Relaxed structures from a DFT study of these cases:
- Sn on Zn's site with added H near the interface of amorphous Al2O3 on amorphous InGaZn4O7
- Sn on Zn's site near the interface of amorphous Al2O3 on amorphous InGaZn4O7

They can include metastable forms and reference structures, such as a clean host or a free molecule. Learned potentials proposed many of the starting structures, and made any amorphous part.

A periodic cell (Al52Ga11HIn11O155SnZn43, net moment 1 μB), relaxed in r2SCAN:
274
Lattice="11 0 0 0 11 0 0 0 25.5228" pbc="T T T"
Al 3.614 1.343 0.036
Zn 3.557 4.392 0.039
O 5.49 3.854 0.141
Zn 0.543 1.316 0.193
O 8.56 7.763 0.181
Al 10.671 4.565 0.332
Zn 2.239 6.968 0.373
Zn 10.511 7.888 0.42
Zn 5.093 8.643 0.395
Ga 6.636 0.496 0.51
O 7.004 9.727 0.598
In 7.561 5.825 0.658
O 3.208 8.847 0.782
Zn 8.611 2.291 1.415
O 2.99 5.604 1.427
O 6.016 7.213 1.446
O 3.96 1.83 1.701
O 10.414 1.532 1.815
O 7.738 3.982 2.008
O 6.868 1.36 2.111
O 10.847 4.446 2.123
O 0.892 7.594 2.067
In 5.691 3.189 2.243
In 7.751 8.455 2.154
Zn 4.454 6.529 2.376
O 8.702 6.582 2.544
Zn 1.355 5.667 2.567
Zn 2.381 8.884 2.617
Zn 10.675 10.886 2.79
O 1.678 10.675 3.009
Ga 3.075 0.941 3.064
O 9.54 9.33 3.053
Zn 0.34 2.746 3.158
O 4.838 4.859 3.275
Zn 10.507 7.649 3.471
In 8.959 4.771 3.565
O 3.831 7.932 3.635
O 7.002 9.614 3.704
O 2.156 2.391 3.828
Zn 6.327 0.659 3.857
O 4.413 10.951 3.873
O 5.488 2.521 4.357
O 1.928 5.462 4.442
Zn 5.301 9.002 4.438
O 10.188 3.352 4.691
In 3.423 3.833 4.67
Zn 5.776 5.718 4.722
Ga 8.67 10.031 4.703
O 10.312 0.164 4.811
O 0.974 8.424 4.807
O 9.928 6.428 5.034
Zn 2.61 7.268 5.034
Zn 1.111 10.384 5.029
O 7.584 4.959 5.205
O 7.719 0.54 5.325
O 6.414 7.353 5.455
Zn 4.296 0.441 5.751
In 0.354 4.825 5.759
Ga 8.163 6.763 5.845
Zn 9.453 1.662 5.873
In 6.448 3.263 6.144
O 4.667 4.722 6.054
O 2.424 0.203 6.197
O 8.856 8.783 6.151
O 5.296 9.762 6.311
In 10.843 7.999 6.528
O 1.864 3.586 6.648
O 3.252 7.744 6.804
Zn 6.719 0.04 6.924
Zn 1.495 1.677 6.946
O 5.326 1.534 7.013
Zn 5.242 7.966 7.015
O 8.179 2.495 7.163
O 0.585 6.204 7.435
Zn 2.766 9.596 7.424
O 10.699 1.491 7.589
O 8.656 6.681 7.668
O 0.831 9.364 7.681
Zn 4.618 5.101 7.947
O 6.191 4.036 8.199
Zn 2.326 6.836 8.243
Zn 4.159 1.348 8.524
Zn 9.664 2.885 8.545
Ga 1.919 3.865 8.509
O 5.58 6.769 8.466
In 8.333 8.682 8.49
Zn 0.103 10.873 8.607
Zn 7.274 5.603 8.704
Zn 6.953 2.374 8.8
O 7.173 10.468 8.753
O 2.489 2.158 8.928
Zn 10.207 5.711 8.865
O 3.789 10.395 8.883
O 3.086 5.134 9.132
O 0.329 4.037 9.394
O 8.713 4.498 9.45
O 9.604 9.969 9.625
Zn 5.522 10.394 9.809
O 5.588 1.461 9.949
O 2.514 7.704 9.925
O 8.506 1.975 10.059
O 7.56 7.567 10.124
Zn 5.543 7.351 10.3
O 1.17 10.997 10.278
Ga 8.374 0.158 10.409
O 10.513 6.999 10.352
In 2.86 9.648 10.693
In 2.147 1.728 11.006
Ga 8.379 3.603 11.142
Ga 1.192 7.223 11.082
Zn 3.506 5.136 11.192
O 4.92 8.977 11.178
Zn 10.791 9.953 11.285
O 6.573 3.871 11.426
Zn 0.38 4.411 11.36
Ga 5.357 2.473 11.45
H 6.423 9.727 11.541
O 3.672 3.222 11.569
Sn 8.829 6.97 11.612
O 7.093 10.452 11.61
O 3.497 0.33 11.825
O 9.572 4.893 11.912
O 4.994 6.217 11.859
O 9.53 0.254 12.036
O 1.217 8.823 11.997
O 0.595 2.618 12.078
O 1.732 5.727 12.075
O 9.491 8.621 12.66
Zn 6.447 5.317 12.803
Ga 10.119 1.779 12.93
O 8.465 2.612 12.924
Zn 4.779 7.859 12.971
O 5.583 1.651 13.211
Zn 8.264 10.03 13.15
Al 4.062 0.552 13.458
O 8.014 6.215 13.722
Zn 0.162 8.564 13.671
Zn 9.666 5.235 13.879
O 3.022 7.544 13.855
Al 2.025 6.064 14.049
Zn 1.435 2.734 14.148
Zn 4.264 3.24 14.076
Ga 7.102 2.452 14.155
O 0.247 6.688 14.242
O 6.266 8.282 14.179
O 0.1 1.163 14.289
O 3.056 1.677 14.251
O 2.732 4.434 14.256
O 4.236 10.009 14.347
O 6.183 4.099 14.352
O 10.664 3.795 14.467
O 7.27 10.624 14.652
O 1.288 9.649 14.826
Al 7.541 7.358 15.035
Al 2.898 8.921 14.952
Al 5.814 9.74 15.246
Al 0.373 0.012 15.519
O 7.786 1.904 15.799
O 9.039 7.86 15.86
Al 8.14 0.208 16.042
O 4.358 5.693 16.026
O 1.837 6.021 16.011
O 9.725 10.443 15.972
O 4.587 3.227 16.146
Al 5.904 4.786 16.074
Al 0.202 6.732 16.07
Al 10.794 3.828 16.187
Al 2.976 4.426 16.161
O 1.514 3.263 16.297
O 6.848 6.376 16.301
O 5.353 0.167 16.552
O 10.104 5.465 16.636
O 3.21 8.419 16.598
O 6.394 8.909 16.721
O 0.924 0.563 17.007
O 7.395 4.164 16.992
Al 9.744 8.984 16.985
Al 4.849 1.782 17.121
O 0.352 8.224 17.059
O 9.857 2.881 17.263
Al 3.51 6.488 17.422
Al 1.631 1.999 17.548
Al 8.511 5.417 17.546
Al 7.967 2.563 17.557
O 7.742 0.017 17.765
Al 6.415 7.477 17.838
Al 1.94 8.668 17.832
O 3.08 4.723 17.949
O 3.297 1.532 17.952
Al 6.083 10.254 17.993
O 6.169 2.345 18.217
O 5.017 6.565 18.457
O 7.772 6.628 18.623
O 2.415 7.204 18.628
O 9.489 9.432 18.685
O 2.21 10.057 18.837
O 1.094 2.93 18.948
O 8.785 1.907 19.114
Al 10.192 3.085 19.12
O 9.148 4.579 19.094
O 5.968 8.832 19.095
O 5.095 0.145 19.336
Al 8.945 0.144 19.266
Al 3.335 0.349 19.271
Al 2.511 4.183 19.506
Al 5.738 3.094 19.735
O 3.939 3.092 20.115
O 6.447 4.687 20.066
O 1.126 5.298 20.064
Al 5.186 5.926 20.095
Al 10.005 8.492 20.076
Al 8.182 5.624 20.172
O 0.732 8.416 20.153
O 10.675 0.262 20.27
Al 2.014 6.964 20.337
Al 1.179 10.148 20.433
O 9.374 6.969 20.492
O 3.561 5.572 20.641
Al 5.03 8.637 20.584
O 7.754 10.799 20.569
O 2.451 0.415 20.807
Al 6.107 0.341 20.885
O 10.513 3.044 20.955
O 3.301 8.333 20.981
O 5.908 2.066 21.163
O 5.85 7.155 21.201
Al 0.558 4.377 21.426
Al 10.735 1.44 21.677
O 9.515 9.182 21.651
O 5.287 9.98 21.67
Al 4.257 2.622 21.857
O 2.17 3.764 22.04
O 8.344 5.553 22.037
O 1.821 6.639 22.143
Al 9.025 7.294 22.206
Al 8.402 10.478 22.238
O 0.945 10.065 22.371
O 9.226 1.127 22.525
Al 3.275 5.332 22.513
Al 2.344 0.314 22.6
O 3.956 1.144 22.786
O 4.704 4.083 22.809
Al 2.964 8.066 22.755
O 1.061 1.615 22.932
O 6.829 0.316 22.992
O 10.771 4.827 22.96
O 7.627 7.938 23.018
Al 5.967 7.217 23.096
O 4.201 6.826 23.164
Al 8.945 4.576 23.337
O 10.429 7.496 23.296
O 7.542 3.376 23.389
Al 10.612 9.311 23.388
Al 5.062 10.553 23.397
Al 7.888 1.659 23.549
O 3.254 9.835 23.489
Al 0.81 6.351 23.664
Al 1.637 3.256 23.772
O 8.96 9.948 23.904
Al 6.029 4.211 23.997
O 2.267 5.084 24.087
O 5.751 8.865 24.106
O 6.518 5.876 24.219
O 1.929 7.861 24.233
Al 7.696 8.89 24.569
O 3.008 2.734 24.762
Al 2.116 9.565 25.015
O 5.041 0.399 25.085
O 0.376 3.147 25.089
O 9.066 4.737 25.112
O 0.291 9.537 25.098
O 8.007 1.467 25.27
O 0.336 6.134 25.429
O 2.17 0.318 25.475

A periodic cell (Al52Ga11HIn11O155SnZn43, charge +3), relaxed in r2SCAN:
274
Lattice="11 0 0 0 11 0 0 0 25.5228" pbc="T T T"
Al 3.633 1.348 0.029
O 2.202 0.305 0.051
Zn 3.591 4.339 0.062
Zn 0.555 1.301 0.173
O 5.533 3.881 0.163
Zn 2.428 6.835 0.158
O 8.576 7.769 0.231
Al 10.69 4.584 0.334
Zn 10.557 7.9 0.406
Zn 5.104 8.672 0.389
Ga 6.663 0.512 0.508
In 7.561 5.854 0.626
O 7.014 9.741 0.63
O 3.212 8.787 0.766
Zn 8.629 2.345 1.371
O 3.009 5.591 1.443
O 6.034 7.225 1.461
O 3.954 1.925 1.684
O 10.418 1.574 1.831
O 7.758 4.024 2.023
O 6.893 1.39 2.119
O 10.832 4.494 2.14
O 0.798 7.64 2.105
In 5.721 3.215 2.246
In 7.724 8.483 2.188
Zn 4.464 6.546 2.359
Zn 1.335 5.767 2.497
Zn 2.306 8.883 2.541
O 8.712 6.653 2.674
Zn 10.602 10.921 2.788
Ga 3.024 0.982 2.973
O 1.634 10.707 2.987
Zn 0.334 2.807 3.143
O 9.478 9.379 3.128
O 4.906 4.913 3.319
Zn 10.427 7.666 3.48
In 8.934 4.806 3.59
O 3.772 7.936 3.589
O 4.384 0.031 3.784
Zn 6.338 0.658 3.837
O 2.154 2.435 3.821
O 6.94 9.605 3.784
O 5.498 2.523 4.381
O 1.915 5.499 4.412
Zn 5.132 9.102 4.355
In 3.432 3.902 4.577
O 10.189 3.419 4.706
O 10.268 0.205 4.827
Zn 5.763 5.798 4.825
O 0.979 8.466 4.809
Ga 8.635 10.043 4.771
Zn 2.631 7.307 5.045
Zn 1.1 10.435 4.964
O 9.921 6.454 5.145
O 7.579 4.971 5.263
O 7.651 0.524 5.437
Zn 4.227 0.647 5.63
O 6.447 7.375 5.649
In 0.359 4.882 5.726
Zn 9.417 1.639 5.923
Ga 8.172 6.754 5.955
O 4.624 4.692 6.062
O 2.394 0.229 6.161
In 6.439 3.271 6.168
O 8.919 8.813 6.238
O 4.898 9.786 6.178
In 10.902 8.041 6.524
O 1.739 3.613 6.678
O 3.272 7.656 6.83
Zn 1.516 1.691 6.93
Zn 6.462 10.888 6.856
O 5.297 1.548 7.028
Zn 5.323 8.131 7.157
O 8.262 2.608 7.254
Zn 2.935 9.615 7.327
O 10.733 1.367 7.541
O 0.519 6.197 7.452
O 8.593 6.729 7.817
O 0.962 9.227 7.806
Zn 4.532 5.107 7.935
O 6.193 4.088 8.196
Zn 2.242 6.891 8.249
O 6.596 9.687 8.34
Ga 1.811 3.864 8.525
In 8.384 8.764 8.518
Zn 4.16 1.276 8.588
Zn 9.802 2.695 8.565
O 5.472 6.777 8.569
Zn 0.173 10.783 8.591
Zn 6.956 2.432 8.818
Zn 7.083 5.697 8.811
O 2.447 2.166 8.915
Zn 10.113 5.771 8.875
O 3.812 10.378 8.93
O 2.987 5.115 9.132
O 0.116 4.037 9.331
O 9.479 10.243 9.54
O 5.69 1.411 9.914
O 2.632 7.649 9.973
Zn 5.651 10.281 10.04
O 8.594 2.24 10.098
O 8.407 5.288 10.107
Zn 4.831 7.347 10.238
O 1.129 10.991 10.295
O 10.6 7.006 10.36
O 7.654 7.892 10.45
Ga 8.556 0.447 10.715
In 2.816 9.694 10.687
H 7.461 8.785 10.866
In 2.122 1.709 11.014
Ga 1.273 7.225 11.134
Zn 3.486 5.02 11.249
Ga 8.334 3.728 11.308
O 4.745 8.943 11.269
O 7.2 10.383 11.291
Ga 5.354 2.375 11.446
Zn 0.426 4.387 11.374
Zn 10.762 10 11.372
O 3.674 3.138 11.506
O 6.497 3.829 11.451
Sn 8.964 6.805 11.586
O 3.498 0.356 11.828
O 4.899 6.197 11.877
O 1.185 8.828 12.001
O 0.638 2.644 12.107
O 9.714 4.9 12.078
O 1.749 5.692 12.062
O 9.667 0.367 12.174
O 9.414 8.557 12.58
Zn 6.273 5.261 12.817
O 8.428 2.608 12.909
Zn 4.774 7.909 12.982
Zn 7.847 9.753 13.034
Ga 10.162 1.945 13.144
O 5.612 1.577 13.181
Al 4.092 0.493 13.459
O 7.99 6.261 13.45
Zn 0.061 8.547 13.681
O 3.019 7.502 13.842
Zn 9.674 5.244 14.017
O 6.404 8.384 14.043
Zn 4.306 3.191 14.148
Al 2.039 6.024 14.056
Ga 7.088 2.387 14.162
Zn 1.552 2.644 14.196
O 2.731 4.37 14.228
O 0.222 6.635 14.191
O 0.258 1.117 14.296
O 3.164 1.611 14.338
O 4.246 9.937 14.339
O 10.496 3.599 14.445
O 6.193 4.064 14.356
O 7.244 10.699 14.6
O 1.257 9.564 14.83
Al 7.58 7.351 14.927
Al 2.881 8.864 14.956
Al 5.828 9.786 15.255
Al 0.389 10.954 15.537
O 9.106 7.805 15.743
O 7.821 1.906 15.787
O 9.723 10.393 15.928
Al 8.163 0.2 16.003
O 4.332 5.673 15.996
O 1.799 5.967 15.953
Al 0.186 6.707 16.039
Al 5.899 4.78 16.08
O 6.809 6.38 16.137
O 4.601 3.225 16.171
Al 10.773 3.719 16.159
Al 2.96 4.413 16.166
O 1.502 3.219 16.271
O 5.352 0.147 16.547
O 10.09 5.388 16.516
O 3.198 8.366 16.597
O 6.469 8.907 16.668
O 0.9 0.527 17.031
O 7.396 4.162 17
Al 9.731 8.938 16.957
Al 4.846 1.764 17.132
O 0.335 8.165 17.067
O 9.84 2.85 17.289
Al 3.543 6.477 17.425
Al 1.627 1.962 17.557
Al 7.948 2.524 17.571
Al 8.587 5.328 17.562
O 7.756 0.05 17.736
Al 6.446 7.452 17.77
Al 1.928 8.628 17.848
O 3.295 1.51 17.95
O 3.067 4.718 17.933
Al 6.113 10.245 17.985
O 6.167 2.333 18.218
O 5.07 6.51 18.409
O 7.824 6.606 18.512
O 2.442 7.175 18.631
O 9.476 9.426 18.651
O 2.226 10.031 18.827
O 1.098 2.92 18.936
O 5.964 8.798 19.041
O 8.77 1.913 19.15
Al 10.202 3.058 19.145
O 9.205 4.584 19.112
O 5.114 0.124 19.327
Al 8.955 0.145 19.262
Al 3.35 0.32 19.262
Al 2.515 4.171 19.493
Al 5.754 3.101 19.736
O 3.952 3.107 20.112
O 6.479 4.697 20.055
O 1.142 5.281 20.07
Al 5.207 5.929 20.083
O 0.73 8.401 20.123
Al 10 8.51 20.059
Al 8.192 5.626 20.159
O 10.683 0.248 20.258
Al 2.028 6.947 20.335
Al 1.192 10.133 20.419
O 9.311 7.011 20.466
O 3.582 5.584 20.641
Al 5.043 8.647 20.561
O 7.759 10.779 20.561
O 2.46 0.413 20.791
Al 6.119 0.344 20.878
O 10.543 3.025 20.972
O 3.307 8.344 20.966
O 5.918 2.07 21.159
O 5.862 7.165 21.188
Al 0.581 4.363 21.435
Al 10.753 1.416 21.681
O 9.536 9.188 21.657
O 5.303 9.978 21.665
Al 4.269 2.631 21.857
O 8.383 5.55 22.032
O 2.193 3.77 22.072
O 1.83 6.634 22.141
Al 9.023 7.303 22.197
Al 8.404 10.472 22.238
O 0.967 10.054 22.354
O 9.239 1.115 22.524
Al 3.298 5.345 22.514
Al 2.364 0.312 22.579
Al 2.963 8.092 22.732
O 3.974 1.145 22.783
O 4.723 4.092 22.816
O 6.838 0.324 22.996
O 1.075 1.599 22.955
O 10.804 4.812 22.983
O 7.638 7.938 23.032
Al 5.973 7.239 23.088
O 4.205 6.859 23.172
Al 8.969 4.576 23.337
O 10.422 7.496 23.3
O 7.564 3.384 23.4
Al 10.62 9.318 23.373
Al 5.08 10.568 23.391
Al 7.904 1.663 23.538
O 3.266 9.854 23.503
Al 0.798 6.362 23.646
Al 1.643 3.255 23.778
O 8.967 9.948 23.913
Al 6.051 4.222 23.991
O 2.314 5.117 24.119
O 5.776 8.885 24.119
O 6.518 5.893 24.221
O 1.913 7.89 24.201
Al 7.714 8.89 24.583
O 3.024 2.725 24.744
Al 2.126 9.566 25.019
O 5.063 0.409 25.103
O 0.403 3.151 25.124
O 9.081 4.751 25.125
O 0.301 9.572 25.093
O 8.03 1.479 25.268
O 0.381 6.143 25.439

A periodic cell (Al52Ga11HIn11O155SnZn43, charge +3), relaxed in r2SCAN:
274
Lattice="11 0 0 0 11 0 0 0 25.5228" pbc="T T T"
O 2.191 0.306 0.048
Al 3.626 1.343 0.045
Zn 3.588 4.368 0.041
Zn 0.554 1.309 0.185
O 5.53 3.884 0.154
Zn 2.363 6.884 0.234
O 8.572 7.759 0.212
Al 10.684 4.58 0.334
Zn 10.547 7.9 0.394
Zn 5.107 8.66 0.384
Ga 6.659 0.506 0.502
In 7.553 5.836 0.622
O 7.013 9.735 0.612
O 3.218 8.805 0.771
Zn 8.63 2.327 1.386
O 3.006 5.595 1.438
O 6.037 7.212 1.453
O 3.971 1.878 1.706
O 10.425 1.568 1.844
O 7.763 4.015 2.032
O 6.89 1.377 2.116
O 10.839 4.482 2.139
O 0.845 7.625 2.091
In 5.718 3.2 2.231
In 7.747 8.472 2.158
Zn 4.464 6.541 2.356
Zn 1.345 5.736 2.515
Zn 2.339 8.889 2.561
O 8.735 6.648 2.66
Zn 10.647 10.918 2.804
Ga 3.058 0.964 3.027
O 1.663 10.696 3.023
O 9.513 9.376 3.089
Zn 0.353 2.795 3.151
O 4.887 4.885 3.284
Zn 10.457 7.661 3.464
In 8.962 4.802 3.592
O 3.799 7.932 3.605
O 6.964 9.592 3.733
Zn 6.334 0.643 3.835
O 2.168 2.424 3.831
O 4.399 10.989 3.85
O 5.481 2.521 4.367
O 1.927 5.477 4.419
Zn 5.216 9.037 4.392
In 3.446 3.877 4.605
O 10.216 3.409 4.71
Zn 5.804 5.741 4.746
Ga 8.647 10.021 4.724
O 0.971 8.444 4.813
O 10.294 0.178 4.853
Zn 2.608 7.29 5.014
Zn 1.118 10.409 5.01
O 9.946 6.426 5.122
O 7.603 4.978 5.261
O 7.668 0.494 5.382
O 6.425 7.355 5.534
Zn 4.271 0.532 5.706
In 0.377 4.862 5.742
Zn 9.432 1.61 5.931
Ga 8.179 6.81 5.899
O 4.653 4.723 6.05
In 6.441 3.244 6.13
O 8.871 8.752 6.148
O 2.413 0.231 6.2
O 5.069 9.718 6.259
In 10.857 8.033 6.522
O 1.796 3.605 6.678
O 3.244 7.672 6.81
Zn 6.593 10.852 6.884
O 5.352 1.493 7.035
Zn 1.486 1.682 6.969
Zn 5.231 7.947 7.037
O 8.212 2.547 7.164
O 0.532 6.207 7.448
Zn 2.854 9.594 7.374
O 10.697 1.475 7.628
O 0.881 9.332 7.711
O 8.623 6.732 7.781
Zn 4.618 5.113 7.939
O 6.152 3.973 8.187
Zn 2.276 6.838 8.239
Ga 1.928 3.857 8.527
O 5.68 6.767 8.517
Zn 4.177 1.269 8.555
Zn 9.685 2.886 8.563
Zn 7.258 5.487 8.65
O 6.961 10.122 8.615
Zn 0.118 10.837 8.603
Zn 6.936 2.272 8.723
In 8.312 8.607 8.681
O 2.512 2.152 8.919
Zn 10.209 5.724 8.893
O 3.816 10.363 8.899
O 3.086 5.148 9.114
O 0.322 4.049 9.398
O 8.718 4.524 9.473
O 9.578 10.017 9.662
O 2.457 7.704 9.904
O 5.652 1.404 9.964
O 8.51 2.005 10.045
Zn 5.558 10.347 10.015
O 1.149 0.025 10.284
Zn 5.462 7.33 10.324
O 10.485 7.031 10.391
O 7.576 7.604 10.505
Ga 8.552 0.273 10.587
In 2.833 9.654 10.658
In 2.138 1.743 11.012
Ga 8.331 3.622 11.136
Ga 1.193 7.249 11.106
Zn 3.479 5.129 11.193
O 4.79 8.912 11.195
H 7.285 9.304 11.155
Ga 5.353 2.484 11.414
O 6.534 3.923 11.374
Zn 0.357 4.42 11.368
Zn 10.838 10.065 11.392
O 7.204 10.25 11.42
O 3.667 3.218 11.511
O 3.496 0.337 11.799
Sn 8.964 6.974 11.761
O 9.519 4.979 11.922
O 4.941 6.219 11.881
O 1.703 5.723 12.044
O 1.2 8.844 12.012
O 0.589 2.656 12.082
O 9.566 0.329 12.187
O 9.488 8.655 12.698
Zn 6.318 5.29 12.821
O 8.417 2.64 12.858
Zn 4.748 7.923 12.972
O 5.623 1.624 13.138
Ga 10.134 1.958 13.115
Zn 8.232 10.051 13.188
Al 4.103 0.514 13.424
O 7.996 6.319 13.533
Zn 0.186 8.566 13.708
O 2.978 7.525 13.835
Zn 9.601 5.198 13.951
Al 1.99 6.041 14.024
Ga 7.085 2.434 14.139
Zn 4.285 3.231 14.124
O 0.156 6.637 14.135
O 6.289 8.322 14.143
Zn 1.531 2.655 14.175
O 2.706 4.396 14.209
O 0.225 1.109 14.259
O 3.153 1.642 14.271
O 6.192 4.099 14.346
O 4.235 9.971 14.332
O 10.471 3.611 14.408
O 7.231 10.685 14.626
O 1.292 9.614 14.869
Al 7.538 7.393 15.007
Al 2.901 8.88 14.966
Al 5.814 9.751 15.253
Al 0.371 10.985 15.54
O 7.81 1.921 15.758
O 9.109 7.804 15.784
O 1.721 5.977 15.905
O 9.699 10.405 15.91
Al 8.137 0.221 16.027
O 4.314 5.694 15.991
Al 0.096 6.726 16
O 4.597 3.234 16.148
Al 10.736 3.735 16.137
Al 2.909 4.461 16.138
Al 5.872 4.779 16.091
O 1.472 3.234 16.24
O 6.833 6.361 16.21
O 5.351 0.141 16.547
O 10.03 5.386 16.484
O 3.215 8.361 16.603
O 6.518 8.916 16.688
O 0.857 0.567 17.034
O 7.365 4.147 17.003
O 0.33 8.177 17.049
Al 9.732 8.963 16.969
Al 4.837 1.771 17.116
O 9.827 2.837 17.267
Al 3.558 6.492 17.441
Al 1.614 1.991 17.542
Al 8.522 5.36 17.536
Al 7.939 2.528 17.577
O 7.75 0.087 17.751
Al 6.444 7.472 17.811
Al 1.921 8.627 17.84
O 3.28 1.517 17.924
O 3.038 4.738 17.908
Al 6.109 10.265 17.996
O 6.151 2.33 18.213
O 5.071 6.511 18.424
O 7.811 6.623 18.554
O 2.441 7.183 18.633
O 9.466 9.443 18.656
O 2.211 10.043 18.806
O 1.088 2.947 18.919
O 5.939 8.814 19.044
Al 10.194 3.079 19.13
O 9.191 4.596 19.075
Al 3.337 0.331 19.246
O 8.764 1.934 19.157
O 5.099 0.137 19.326
Al 8.957 0.168 19.279
Al 2.507 4.19 19.479
Al 5.743 3.102 19.732
O 3.938 3.116 20.091
O 6.477 4.693 20.057
O 1.139 5.292 20.072
Al 5.209 5.927 20.097
O 0.726 8.412 20.111
Al 9.995 8.511 20.057
Al 8.203 5.625 20.156
O 10.675 0.261 20.255
Al 2.021 6.957 20.338
Al 1.184 10.142 20.41
O 9.34 7 20.471
O 3.578 5.588 20.636
Al 5.026 8.653 20.569
O 7.747 10.791 20.559
O 2.45 0.418 20.779
Al 6.105 0.355 20.884
O 10.54 3.037 20.959
O 3.294 8.35 20.97
O 5.895 2.078 21.158
O 5.857 7.175 21.187
Al 0.584 4.365 21.435
O 9.527 9.192 21.648
Al 10.745 1.43 21.678
O 5.29 9.986 21.665
Al 4.238 2.641 21.846
O 8.381 5.548 22.028
O 2.199 3.76 22.063
O 1.827 6.639 22.142
Al 9.028 7.3 22.196
Al 8.398 10.477 22.235
O 0.959 10.059 22.345
O 9.233 1.121 22.519
Al 3.293 5.348 22.513
Al 2.355 0.315 22.572
Al 2.961 8.09 22.74
O 3.958 1.153 22.776
O 4.715 4.095 22.809
O 1.069 1.605 22.948
O 6.832 0.328 22.992
O 10.802 4.812 22.979
O 7.637 7.936 23.023
Al 5.97 7.238 23.086
O 4.204 6.856 23.164
Al 8.967 4.574 23.334
O 10.426 7.499 23.297
O 7.56 3.383 23.394
Al 10.617 9.321 23.369
Al 5.069 10.573 23.391
Al 7.9 1.663 23.541
O 3.256 9.856 23.501
Al 0.804 6.359 23.651
Al 1.645 3.255 23.782
O 8.963 9.95 23.905
Al 6.046 4.219 23.98
O 2.3 5.107 24.108
O 5.769 8.882 24.109
O 6.517 5.889 24.211
O 1.918 7.884 24.213
Al 7.71 8.889 24.571
O 3.019 2.728 24.766
Al 2.124 9.571 25.019
O 5.056 0.411 25.096
O 0.395 3.149 25.119
O 9.077 4.746 25.121
O 0.298 9.567 25.088
O 8.028 1.479 25.27
O 0.368 6.141 25.438
